Relaxed structures from a DFT study of these cases:
- HfCl4 adsorbed on a full inhibitor layer of butanethiol (bound by BuSH → C4H9S* + H*; 2.5 per nm²) on bare TiC(100)
- the reaction HfCl4 → HfCl3* + Cl* at a full inhibitor layer of butanethiol (bound by BuSH → C4H9S* + H*; 2.5 per nm²) on bare TiC(100)
- HfCl4 adsorbed on a full inhibitor layer of butanethiol (bound by BuSH → C4H9S* + H*; 2.5 per nm²), less one molecule per cell, on bare TiC(100)
- the reaction HfCl4 → HfCl3* + Cl* at a full inhibitor layer of butanethiol (bound by BuSH → C4H9S* + H*; 2.5 per nm²), less one molecule per cell, on bare TiC(100)

They can include metastable forms and reference structures, such as a clean host or a free molecule. Learned potentials proposed many of the starting structures, and made any amorphous part.

A slab (C60Cl4H20HfS2Ti52), relaxed in r2SCAN+rVV10 with the first 52 atoms held:
139
Lattice="11.0156 0 0 0 11.0156 0 0 0 25" pbc="T T F"
C 0 0 6
Ti 2.118 0.424 6
C 4.237 0.847 6
Ti 6.355 1.271 6
C 8.473 1.695 6
Ti 10.592 2.118 6
C 1.695 2.542 6
Ti 3.813 2.966 6
C 5.931 3.389 6
Ti 8.05 3.813 6
C 10.168 4.237 6
Ti 1.271 4.66 6
C 3.389 5.084 6
Ti 5.508 5.508 6
C 7.626 5.931 6
Ti 9.745 6.355 6
C 0.847 6.779 6
Ti 2.966 7.203 6
C 5.084 7.626 6
Ti 7.203 8.05 6
C 9.321 8.473 6
Ti 0.424 8.897 6
C 2.542 9.321 6
Ti 4.66 9.745 6
C 6.779 10.168 6
Ti 8.897 10.592 6
Ti 0 0 8.16
C 2.118 0.424 8.16
Ti 4.237 0.847 8.16
C 6.355 1.271 8.16
Ti 8.473 1.695 8.16
C 10.592 2.118 8.16
Ti 1.695 2.542 8.16
C 3.813 2.966 8.16
Ti 5.931 3.389 8.16
C 8.05 3.813 8.16
Ti 10.168 4.237 8.16
C 1.271 4.66 8.16
Ti 3.389 5.084 8.16
C 5.508 5.508 8.16
Ti 7.626 5.931 8.16
C 9.745 6.355 8.16
Ti 0.847 6.779 8.16
C 2.966 7.203 8.16
Ti 5.084 7.626 8.16
C 7.203 8.05 8.16
Ti 9.321 8.473 8.16
C 0.424 8.897 8.16
Ti 2.542 9.321 8.16
C 4.66 9.745 8.16
Ti 6.779 10.168 8.16
C 8.897 10.592 8.16
Ti 2.095 0.447 10.29
C 4.252 0.859 10.305
Ti 6.342 1.275 10.286
Ti 10.593 2.129 10.301
C 1.684 2.545 10.326
Ti 3.818 2.972 10.271
C 5.937 3.386 10.323
Ti 8.064 3.802 10.315
C 10.17 4.226 10.337
Ti 1.262 4.649 10.3
C 3.398 5.096 10.312
Ti 5.514 5.507 10.272
C 7.633 5.933 10.312
Ti 9.737 6.346 10.278
C 0.85 6.784 10.321
Ti 2.961 7.184 10.289
C 5.084 7.624 10.33
Ti 7.211 8.041 10.27
C 9.325 8.469 10.319
Ti 0.41 8.885 10.289
C 2.544 9.315 10.337
Ti 4.669 9.75 10.293
C 6.774 10.178 10.343
Ti 8.908 10.611 10.313
C 11.014 0.007 10.351
C 8.476 1.697 10.37
Ti 2.546 9.377 12.333
C 2.157 0.424 12.445
Ti 4.17 0.894 12.369
Ti 1.763 2.589 12.427
C 3.816 2.994 12.442
Ti 5.938 3.448 12.377
C 1.281 4.676 12.438
Ti 3.427 5.053 12.384
Ti 7.633 5.926 12.377
Ti 0.802 6.737 12.382
Ti 5.158 7.587 12.369
Ti 9.285 8.457 12.37
Ti 6.845 10.127 12.382
Ti 0.008 11.002 12.449
Ti 8.48 1.703 12.48
C 8.039 3.835 12.485
Ti 10.161 4.299 12.464
C 5.539 5.505 12.494
C 9.746 6.363 12.487
C 7.219 8.046 12.499
C 0.425 8.909 12.527
C 4.675 9.729 12.52
C 8.896 10.567 12.476
C 2.986 7.206 12.606
C 6.371 1.288 12.69
C 10.615 2.127 12.71
H 0.401 8.608 13.603
H 4.408 9.833 13.599
S 2.54 6.593 14.237
S 5.633 1.041 14.313
H 5.218 8.015 14.574
Hf 10.741 2.147 14.791
H 4.728 3.204 14.827
H 6.52 3.167 15.024
Cl 0.26 10.785 15.145
Cl 2.059 2.635 15.158
C 5.577 2.643 15.222
Cl 10.179 4.472 15.188
H 2.853 8.781 15.225
Cl 8.503 1.516 15.34
C 3.247 7.784 15.454
C 4.76 7.771 15.545
H 7.195 9.113 15.537
H 5.117 6.769 15.798
H 4.068 4.806 16.309
H 4.886 9.79 16.272
H 2.797 7.471 16.401
C 5.293 8.806 16.533
C 6.815 8.864 16.532
C 5.426 2.364 16.711
H 7.247 7.901 16.817
H 4.484 1.834 16.885
H 6.239 1.706 17.029
H 7.185 9.622 17.224
H 6.361 4.215 17.275
C 4.222 4.528 17.354
C 5.457 3.653 17.535
H 4.919 8.572 17.536
H 3.321 4.003 17.679
H 4.306 5.447 17.938
H 5.556 3.385 18.59

A slab (C60Cl4H20HfS2Ti52), relaxed in r2SCAN+rVV10 with the first 52 atoms held:
139
Lattice="11.0156 0 0 0 11.0156 0 0 0 25" pbc="T T F"
C 0 0 6
Ti 2.118 0.424 6
C 4.237 0.847 6
Ti 6.355 1.271 6
C 8.473 1.695 6
Ti 10.592 2.118 6
C 1.695 2.542 6
Ti 3.813 2.966 6
C 5.931 3.389 6
Ti 8.05 3.813 6
C 10.168 4.237 6
Ti 1.271 4.66 6
C 3.389 5.084 6
Ti 5.508 5.508 6
C 7.626 5.931 6
Ti 9.745 6.355 6
C 0.847 6.779 6
Ti 2.966 7.203 6
C 5.084 7.626 6
Ti 7.203 8.05 6
C 9.321 8.473 6
Ti 0.424 8.897 6
C 2.542 9.321 6
Ti 4.66 9.745 6
C 6.779 10.168 6
Ti 8.897 10.592 6
Ti 0 0 8.16
C 2.118 0.424 8.16
Ti 4.237 0.847 8.16
C 6.355 1.271 8.16
Ti 8.473 1.695 8.16
C 10.592 2.118 8.16
Ti 1.695 2.542 8.16
C 3.813 2.966 8.16
Ti 5.931 3.389 8.16
C 8.05 3.813 8.16
Ti 10.168 4.237 8.16
C 1.271 4.66 8.16
Ti 3.389 5.084 8.16
C 5.508 5.508 8.16
Ti 7.626 5.931 8.16
C 9.745 6.355 8.16
Ti 0.847 6.779 8.16
C 2.966 7.203 8.16
Ti 5.084 7.626 8.16
C 7.203 8.05 8.16
Ti 9.321 8.473 8.16
C 0.424 8.897 8.16
Ti 2.542 9.321 8.16
C 4.66 9.745 8.16
Ti 6.779 10.168 8.16
C 8.897 10.592 8.16
Ti 2.096 0.447 10.29
C 4.253 0.858 10.307
Ti 6.344 1.275 10.289
Ti 10.593 2.129 10.301
C 1.683 2.545 10.326
Ti 3.818 2.972 10.271
C 5.937 3.386 10.323
Ti 8.063 3.802 10.315
C 10.17 4.226 10.337
Ti 1.261 4.65 10.3
C 3.397 5.097 10.313
Ti 5.515 5.507 10.272
C 7.633 5.933 10.312
Ti 9.737 6.345 10.278
C 0.85 6.785 10.321
Ti 2.961 7.185 10.289
C 5.084 7.624 10.333
Ti 7.211 8.041 10.272
C 9.325 8.47 10.32
Ti 0.409 8.886 10.289
C 2.544 9.316 10.34
Ti 4.67 9.75 10.293
C 6.774 10.178 10.345
Ti 8.908 10.61 10.313
C -0.001 0.008 10.353
C 8.477 1.697 10.372
Ti 2.547 9.377 12.335
C 2.158 0.425 12.448
Ti 4.172 0.893 12.371
Ti 1.764 2.589 12.425
C 3.815 2.994 12.439
Ti 5.938 3.448 12.379
C 1.281 4.676 12.44
Ti 3.425 5.053 12.383
Ti 7.633 5.925 12.378
Ti 0.802 6.738 12.383
Ti 5.158 7.587 12.371
Ti 9.286 8.457 12.372
Ti 6.845 10.126 12.385
Ti 8.483 1.701 12.481
C 8.039 3.835 12.488
Ti 10.16 4.299 12.465
C 5.539 5.505 12.495
C 9.745 6.363 12.488
C 7.22 8.045 12.5
C 0.426 8.91 12.529
C 4.677 9.727 12.527
C 8.896 10.567 12.48
Ti 0.009 11.003 12.451
C 2.985 7.203 12.605
C 6.372 1.285 12.682
C 10.616 2.128 12.715
H 0.371 8.609 13.604
H 4.414 9.836 13.608
S 2.521 6.606 14.238
S 5.638 1.069 14.312
H 5.2 7.945 14.628
H 4.76 3.266 14.746
Hf 10.748 2.154 14.795
H 6.554 3.193 14.945
Cl 2.064 2.659 15.175
C 5.6 2.7 15.162
Cl 10.176 4.479 15.188
H 2.832 8.831 15.152
Cl 0.277 10.794 15.151
Cl 8.509 1.521 15.35
C 3.19 7.834 15.44
C 4.696 7.783 15.595
H 7.153 9.107 15.579
H 5.004 6.785 15.921
H 6.722 5.038 16.203
H 4.843 9.832 16.228
H 2.688 7.576 16.377
C 5.227 8.855 16.544
C 6.749 8.891 16.573
C 5.413 2.509 16.658
H 4.503 1.926 16.832
H 7.161 7.93 16.892
H 4.427 4.392 16.984
H 6.257 1.941 17.061
C 6.552 4.72 17.235
H 7.116 9.663 17.252
C 5.302 3.857 17.373
H 4.827 8.675 17.548
H 7.444 4.175 17.554
H 6.474 5.621 17.847
H 5.102 3.668 18.432

A slab (C60H20S2Ti52), relaxed in r2SCAN+rVV10 with the first 52 atoms held:
134
Lattice="11.0156 0 0 0 11.0156 0 0 0 25" pbc="T T F"
C 0 0 6
Ti 2.118 0.424 6
C 4.237 0.847 6
Ti 6.355 1.271 6
C 8.473 1.695 6
Ti 10.592 2.118 6
C 1.695 2.542 6
Ti 3.813 2.966 6
C 5.931 3.389 6
Ti 8.05 3.813 6
C 10.168 4.237 6
Ti 1.271 4.66 6
C 3.389 5.084 6
Ti 5.508 5.508 6
C 7.626 5.931 6
Ti 9.745 6.355 6
C 0.847 6.779 6
Ti 2.966 7.203 6
C 5.084 7.626 6
Ti 7.203 8.05 6
C 9.321 8.473 6
Ti 0.424 8.897 6
C 2.542 9.321 6
Ti 4.66 9.745 6
C 6.779 10.168 6
Ti 8.897 10.592 6
Ti 0 0 8.16
C 2.118 0.424 8.16
Ti 4.237 0.847 8.16
C 6.355 1.271 8.16
Ti 8.473 1.695 8.16
C 10.592 2.118 8.16
Ti 1.695 2.542 8.16
C 3.813 2.966 8.16
Ti 5.931 3.389 8.16
C 8.05 3.813 8.16
Ti 10.168 4.237 8.16
C 1.271 4.66 8.16
Ti 3.389 5.084 8.16
C 5.508 5.508 8.16
Ti 7.626 5.931 8.16
C 9.745 6.355 8.16
Ti 0.847 6.779 8.16
C 2.966 7.203 8.16
Ti 5.084 7.626 8.16
C 7.203 8.05 8.16
Ti 9.321 8.473 8.16
C 0.424 8.897 8.16
Ti 2.542 9.321 8.16
C 4.66 9.745 8.16
Ti 6.779 10.168 8.16
C 8.897 10.592 8.16
C 0.001 0.003 10.324
Ti 2.109 0.445 10.278
C 4.243 0.856 10.336
Ti 6.348 1.262 10.3
C 8.47 1.693 10.328
Ti 10.593 2.129 10.273
C 1.693 2.545 10.318
Ti 3.812 2.969 10.281
C 5.934 3.386 10.327
Ti 8.054 3.812 10.287
C 10.168 4.236 10.311
Ti 1.272 4.657 10.291
C 3.391 5.091 10.329
Ti 5.511 5.504 10.278
C 7.633 5.932 10.313
Ti 9.74 6.35 10.281
C 0.85 6.785 10.337
Ti 2.956 7.178 10.299
C 5.083 7.621 10.336
Ti 7.213 8.042 10.277
C 9.327 8.474 10.329
Ti 0.414 8.896 10.289
C 2.541 9.32 10.347
Ti 4.67 9.748 10.307
C 6.778 10.173 10.342
Ti 8.9 10.596 10.287
Ti 2.531 9.384 12.343
Ti 11.003 0.049 12.372
Ti 4.17 0.917 12.41
Ti 8.53 1.714 12.382
Ti 1.68 2.561 12.387
Ti 5.942 3.444 12.37
Ti 10.168 4.235 12.38
Ti 3.418 5.034 12.416
Ti 7.643 5.917 12.382
Ti 0.786 6.726 12.406
Ti 5.159 7.584 12.366
Ti 9.295 8.46 12.383
Ti 6.864 10.131 12.411
C 2.116 0.443 12.509
C 10.591 2.123 12.507
C 3.809 2.986 12.508
C 8.06 3.825 12.493
C 1.251 4.639 12.486
C 5.538 5.501 12.503
C 9.744 6.347 12.507
C 7.223 8.044 12.516
C 4.663 9.734 12.521
C 8.914 10.592 12.503
C 6.38 1.3 12.609
C 2.984 7.206 12.626
C 0.412 8.906 12.566
H 4.391 9.622 13.598
H 0.603 9.119 13.651
S 5.915 0.701 14.227
S 2.539 6.589 14.253
H 5.302 7.813 14.639
H 8.501 2.285 14.678
H 6.131 2.895 15.162
H 2.992 8.766 15.226
C 6.53 1.919 15.454
H 8.563 4.66 15.524
C 3.297 7.744 15.478
C 8.038 1.924 15.608
C 4.802 7.615 15.6
H 7.337 8.737 15.651
H 8.393 0.904 15.778
H 5.068 6.584 15.854
H 5.093 9.612 16.333
H 6.036 1.625 16.387
H 2.808 7.482 16.421
C 8.179 4.322 16.49
H 7.101 4.497 16.493
C 6.921 8.51 16.636
C 5.401 8.595 16.605
C 8.52 2.853 16.726
H 9.605 2.744 16.807
H 7.252 7.505 16.91
H 8.616 4.952 17.267
H 7.345 9.212 17.356
H 4.983 8.398 17.599
H 8.102 2.518 17.682

A slab (C60Cl4H20HfS2Ti52), relaxed in r2SCAN+rVV10 with the first 52 atoms held:
139
Lattice="11.0156 0 0 0 11.0156 0 0 0 25" pbc="T T F"
C 0 0 6
Ti 2.118 0.424 6
C 4.237 0.847 6
Ti 6.355 1.271 6
C 8.473 1.695 6
Ti 10.592 2.118 6
C 1.695 2.542 6
Ti 3.813 2.966 6
C 5.931 3.389 6
Ti 8.05 3.813 6
C 10.168 4.237 6
Ti 1.271 4.66 6
C 3.389 5.084 6
Ti 5.508 5.508 6
C 7.626 5.931 6
Ti 9.745 6.355 6
C 0.847 6.779 6
Ti 2.966 7.203 6
C 5.084 7.626 6
Ti 7.203 8.05 6
C 9.321 8.473 6
Ti 0.424 8.897 6
C 2.542 9.321 6
Ti 4.66 9.745 6
C 6.779 10.168 6
Ti 8.897 10.592 6
Ti 0 0 8.16
C 2.118 0.424 8.16
Ti 4.237 0.847 8.16
C 6.355 1.271 8.16
Ti 8.473 1.695 8.16
C 10.592 2.118 8.16
Ti 1.695 2.542 8.16
C 3.813 2.966 8.16
Ti 5.931 3.389 8.16
C 8.05 3.813 8.16
Ti 10.168 4.237 8.16
C 1.271 4.66 8.16
Ti 3.389 5.084 8.16
C 5.508 5.508 8.16
Ti 7.626 5.931 8.16
C 9.745 6.355 8.16
Ti 0.847 6.779 8.16
C 2.966 7.203 8.16
Ti 5.084 7.626 8.16
C 7.203 8.05 8.16
Ti 9.321 8.473 8.16
C 0.424 8.897 8.16
Ti 2.542 9.321 8.16
C 4.66 9.745 8.16
Ti 6.779 10.168 8.16
C 8.897 10.592 8.16
C 0.001 0.009 10.342
Ti 2.111 0.429 10.298
C 4.248 0.856 10.327
Ti 6.341 1.258 10.29
C 8.483 1.699 10.342
Ti 10.6 2.135 10.267
C 1.687 2.548 10.317
Ti 3.818 2.973 10.266
C 5.933 3.388 10.315
Ti 8.059 3.814 10.292
C 10.169 4.229 10.327
Ti 1.27 4.653 10.302
C 3.395 5.097 10.312
Ti 5.507 5.512 10.273
C 7.634 5.935 10.308
Ti 9.74 6.352 10.275
C 0.856 6.79 10.342
Ti 2.961 7.201 10.306
C 5.076 7.626 10.347
Ti 7.205 8.043 10.271
C 9.324 8.468 10.318
Ti 0.437 8.884 10.307
Ti 4.647 9.737 10.324
C 6.778 10.172 10.331
Ti 8.903 10.593 10.286
C 2.542 9.309 10.366
Ti 11.001 0.006 12.375
C 2.141 0.465 12.431
Ti 4.196 0.917 12.387
Ti 8.487 1.707 12.373
Ti 1.756 2.57 12.401
Ti 5.941 3.451 12.358
Ti 10.155 4.293 12.424
C 1.249 4.663 12.441
Ti 3.431 5.043 12.397
Ti 7.633 5.926 12.367
Ti 0.798 6.733 12.403
Ti 5.158 7.59 12.4
Ti 9.289 8.456 12.367
Ti 6.862 10.128 12.393
C 3.819 2.988 12.468
C 8.035 3.823 12.474
C 5.541 5.5 12.484
C 9.745 6.357 12.498
C 7.221 8.044 12.497
C 0.396 8.92 12.524
Ti 2.534 9.417 12.544
C 4.68 9.746 12.508
C 8.906 10.582 12.463
C 6.384 1.303 12.576
C 2.995 7.192 12.71
C 10.604 2.124 12.75
H 0.353 8.83 13.637
H 4.399 9.79 13.585
S 5.984 0.704 14.217
S 2.604 6.373 14.269
H 4.98 8.233 14.689
Hf 10.811 2.263 14.827
H 5.185 3.39 14.868
H 5.57 6.561 14.906
H 7.571 2.353 14.969
Cl 2.339 9.764 14.994
Cl 2.079 2.526 15.225
Cl 9.898 4.363 15.346
C 6.671 1.918 15.416
C 5.023 7.38 15.384
H 7.297 9.005 15.572
C 3.611 6.948 15.704
C 5.671 3.003 15.776
Cl 9.845 0.398 15.863
H 7.027 4.664 15.851
H 7.766 7.344 15.917
H 3.045 7.744 16.182
H 6.971 1.318 16.277
H 3.601 6.053 16.335
C 7.23 8.209 16.318
H 4.862 2.563 16.368
C 6.325 4.161 16.526
C 5.778 7.861 16.623
H 5.546 4.891 16.763
H 5.257 8.731 17.035
H 7.754 8.543 17.215
H 5.737 7.082 17.392
H 7.894 3.098 17.598
C 7.045 3.754 17.804
H 7.434 4.63 18.326
H 6.372 3.228 18.486

A slab (C60Cl4H20HfS2Ti52), relaxed in r2SCAN+rVV10 with the first 52 atoms held:
139
Lattice="11.0156 0 0 0 11.0156 0 0 0 25" pbc="T T F"
C 0 0 6
Ti 2.118 0.424 6
C 4.237 0.847 6
Ti 6.355 1.271 6
C 8.473 1.695 6
Ti 10.592 2.118 6
C 1.695 2.542 6
Ti 3.813 2.966 6
C 5.931 3.389 6
Ti 8.05 3.813 6
C 10.168 4.237 6
Ti 1.271 4.66 6
C 3.389 5.084 6
Ti 5.508 5.508 6
C 7.626 5.931 6
Ti 9.745 6.355 6
C 0.847 6.779 6
Ti 2.966 7.203 6
C 5.084 7.626 6
Ti 7.203 8.05 6
C 9.321 8.473 6
Ti 0.424 8.897 6
C 2.542 9.321 6
Ti 4.66 9.745 6
C 6.779 10.168 6
Ti 8.897 10.592 6
Ti 0 0 8.16
C 2.118 0.424 8.16
Ti 4.237 0.847 8.16
C 6.355 1.271 8.16
Ti 8.473 1.695 8.16
C 10.592 2.118 8.16
Ti 1.695 2.542 8.16
C 3.813 2.966 8.16
Ti 5.931 3.389 8.16
C 8.05 3.813 8.16
Ti 10.168 4.237 8.16
C 1.271 4.66 8.16
Ti 3.389 5.084 8.16
C 5.508 5.508 8.16
Ti 7.626 5.931 8.16
C 9.745 6.355 8.16
Ti 0.847 6.779 8.16
C 2.966 7.203 8.16
Ti 5.084 7.626 8.16
C 7.203 8.05 8.16
Ti 9.321 8.473 8.16
C 0.424 8.897 8.16
Ti 2.542 9.321 8.16
C 4.66 9.745 8.16
Ti 6.779 10.168 8.16
C 8.897 10.592 8.16
C 0.001 0.009 10.342
Ti 2.112 0.429 10.298
C 4.249 0.855 10.322
Ti 6.338 1.266 10.288
C 8.481 1.699 10.345
Ti 10.599 2.135 10.268
C 1.687 2.548 10.319
Ti 3.818 2.973 10.267
C 5.933 3.388 10.313
Ti 8.061 3.814 10.293
C 10.169 4.229 10.324
Ti 1.271 4.651 10.303
C 3.395 5.095 10.313
Ti 5.507 5.511 10.274
C 7.634 5.934 10.307
Ti 9.74 6.353 10.274
C 0.856 6.79 10.342
Ti 2.962 7.199 10.308
C 5.075 7.626 10.347
Ti 7.205 8.042 10.271
C 9.324 8.469 10.316
Ti 0.437 8.884 10.306
Ti 4.645 9.737 10.321
C 6.777 10.171 10.335
Ti 8.903 10.595 10.287
C 2.544 9.309 10.369
Ti 11.004 0.006 12.374
C 2.14 0.462 12.427
Ti 4.197 0.91 12.388
Ti 8.486 1.705 12.385
Ti 1.753 2.567 12.406
Ti 5.945 3.449 12.358
Ti 10.155 4.299 12.422
C 1.251 4.661 12.44
Ti 3.43 5.038 12.4
Ti 7.633 5.926 12.364
Ti 0.799 6.735 12.399
Ti 5.158 7.588 12.4
Ti 9.287 8.458 12.364
Ti 6.855 10.126 12.376
C 3.82 2.984 12.476
C 8.036 3.823 12.474
C 5.544 5.497 12.482
C 9.746 6.36 12.491
C 7.22 8.043 12.497
C 0.395 8.92 12.519
Ti 2.534 9.416 12.542
C 4.686 9.745 12.523
C 8.904 10.58 12.464
C 6.39 1.295 12.581
C 2.996 7.19 12.71
C 10.602 2.125 12.753
H 0.357 8.825 13.631
H 4.423 9.81 13.604
S 5.877 0.901 14.25
S 2.6 6.371 14.269
H 5.032 8.183 14.705
Hf 10.752 2.32 14.829
H 5.411 3.174 14.872
H 5.551 6.486 14.899
Cl 2.292 9.762 14.999
H 7.123 2.743 15.194
C 6.088 2.409 15.28
Cl 2.031 2.463 15.28
Cl 9.943 4.474 15.268
C 5.037 7.319 15.389
H 7.324 8.925 15.624
C 3.608 6.941 15.703
Cl 9.407 0.723 15.898
H 7.784 7.243 15.879
H 3.064 7.763 16.162
H 3.566 6.058 16.35
C 7.26 8.092 16.33
C 5.81 7.744 16.637
H 4.724 1.58 16.715
C 5.696 2.083 16.712
H 7.182 4.569 16.664
H 6.428 1.382 17.129
H 5.303 8.6 17.093
H 4.824 3.987 17.197
H 7.799 8.377 17.235
H 5.768 6.929 17.368
C 5.625 3.342 17.576
C 6.936 4.119 17.629
H 7.767 3.465 17.906
H 6.888 4.926 18.362
H 5.328 3.047 18.586
